Relaxed surfaces of SrMnSiO5 (P-1)

Miller indices refer to the conventional cell with roughly a = 5.5 Å, b = 5.4 Å, c = 6.9 Å, alpha = 101.6°, beta = 107.0°, gamma = 106.1°. A slab's termination, or an adsorbate's site, needn't be the most stable one. Unless it was free, the lattice is the bulk crystal's, which may come from another functional.

A (110) slab (16 Mn, 80 O, 16 Si and 16 Sr atoms), relaxed in r2SCAN:
128
Lattice="6.9413 0 0 1.0629 17.4406 0 0 0 26.7052" pbc="T T F"
O 4.504 0.886 7.838
O 1.372 8.022 7.779
O 5.035 9.606 7.838
O 1.903 16.742 7.779
O 3.342 6.178 8.3
O 3.874 14.898 8.3
O 6.701 2.515 8.423
O 7.232 11.235 8.423
Sr 2.067 1.348 8.528
Sr 5.786 7.364 8.473
Sr 2.598 10.069 8.528
Sr 6.317 16.084 8.473
O 5.528 4.873 8.616
O 6.06 13.594 8.616
O 2.056 3.843 8.716
O 2.588 12.564 8.716
Si 2.034 7.037 8.832
Si 2.565 15.757 8.832
Si 5.333 1.711 8.926
Si 5.864 10.432 8.926
Mn 0.261 4.199 9.006
Mn 3.768 4.547 9.049
Mn 0.793 12.92 9.006
Mn 4.3 13.267 9.049
O 0.847 6.008 9.352
O 1.379 14.729 9.352
O 4.278 2.795 9.578
O 4.809 11.515 9.578
O 5.867 0.573 10.017
O 2.657 7.988 10.048
O 6.398 9.293 10.017
O 3.189 16.708 10.048
O 6.927 3.829 10.737
O 7.458 12.549 10.737
O 3.578 5.13 10.764
O 4.109 13.851 10.764
O 1.584 1.743 11.108
O 2.115 10.463 11.108
O 5.587 6.938 11.202
O 6.119 15.658 11.202
O 3.828 0.549 11.665
O 4.36 9.27 11.665
Mn 2.091 0.013 11.771
Mn 5.552 0.019 11.772
Si 0.445 2.663 11.822
Sr 0.932 5.851 11.838
Mn 2.622 8.733 11.771
Mn 6.084 8.74 11.772
Si 0.977 11.384 11.822
Sr 1.463 14.572 11.838
Si 4.372 6.096 11.892
Si 4.904 14.816 11.892
Sr 3.739 2.929 11.99
Sr 4.271 11.649 11.99
O 0.891 8.241 12.058
O 1.422 16.961 12.058
O 6.066 1.841 12.306
O 6.597 10.561 12.306
O 3.163 7.031 12.466
O 3.694 15.751 12.466
O 1.125 3.562 13.008
O 4.866 5.023 13.01
O 1.656 12.282 13.008
O 5.397 13.743 13.01
O 2.026 0.846 13.697
O 5.757 8.105 13.696
O 2.557 9.566 13.697
O 6.289 16.825 13.696
O 0.519 6.097 14.239
O 1.051 14.818 14.239
O 4.026 2.567 14.399
O 4.558 11.287 14.399
O 2.791 4.887 14.647
O 3.322 13.608 14.647
Sr 6.353 1.479 14.715
Sr 6.884 10.199 14.715
Si 6.251 7.032 14.814
Si 6.782 15.753 14.814
Si 2.705 1.744 14.883
Mn 1.06 4.395 14.934
Mn 4.54 4.388 14.933
Sr 2.75 7.277 14.868
Si 3.237 10.465 14.883
Mn 1.591 13.115 14.934
Mn 5.071 13.109 14.933
Sr 3.282 15.997 14.868
O 6.263 3.859 15.04
O 6.795 12.579 15.04
O 5.036 6.19 15.503
O 5.567 14.91 15.503
O 1.567 2.665 15.597
O 2.098 11.385 15.597
O 7.046 7.998 15.941
O 7.577 16.718 15.941
O 3.165 0.579 15.968
O 3.697 9.299 15.968
O 4.225 3.835 16.689
O 1.025 5.14 16.657
O 4.757 12.555 16.689
O 1.556 13.86 16.657
O 5.814 1.613 17.127
O 6.346 10.333 17.127
O 2.835 7.12 17.353
O 3.366 15.84 17.353
Mn 2.889 0.208 17.699
Mn 6.855 8.581 17.656
Mn 3.421 8.929 17.699
Mn 7.386 17.302 17.656
Si 4.759 2.696 17.779
Si 5.291 11.417 17.779
Si 1.648 6.092 17.873
Si 2.18 14.812 17.873
O 1.094 0.564 17.989
O 1.626 9.285 17.989
O 5.095 8.255 18.089
O 5.627 16.975 18.089
Sr 1.084 3.059 18.177
Sr 4.838 5.764 18.232
Sr 1.615 11.78 18.177
Sr 5.369 14.484 18.232
O 3.391 1.893 18.283
O 3.922 10.613 18.283
O 7.281 6.95 18.405
O 7.813 15.671 18.405
O 5.588 3.522 18.867
O 2.31 5.106 18.926
O 6.12 12.242 18.867
O 2.842 13.826 18.926
